Relaxed point defects in Nd3Mg13Lu4 (R3m)

Each is one defect in a periodic cell, named by the atoms that it adds and removes. Nearby atoms may have rearranged, and its site needn't be the most stable one. Unless it was free, the lattice is the bulk crystal's, which may come from another functional.

One interstitial H atom (HLu4Mg13Nd3), relaxed in r2SCAN with the lattice free:
21
Lattice="5.1688 -0.0002 -0.0003 7.7533 -4.5811 0.0344 18.0918 -10.5249 -21.4589" pbc="T T T"
Nd 23.25 -10.591 -21.403
Mg 25.835 -12.202 -20.271
Mg 23.251 -13.552 -19.143
Mg 18.082 -10.476 -18.178
Nd 20.667 -12.009 -17.076
Mg 15.498 -8.978 -15.991
Mg 18.082 -10.505 -14.931
Mg 12.913 -7.449 -13.903
Nd 15.498 -8.993 -12.802
Mg 10.329 -5.953 -11.696
Mg 12.913 -7.475 -10.685
Mg 15.498 -9.004 -9.563
Lu 10.329 -5.969 -8.539
Mg 12.914 -7.513 -7.514
Lu 7.745 -4.474 -6.383
Mg 10.329 -6.012 -5.355
Lu 5.16 -2.963 -4.308
Mg 7.745 -4.505 -3.21
Lu 2.576 -1.465 -2.212
Mg 5.16 -3.003 -1.134
H 2.578 -0.29 -0.343
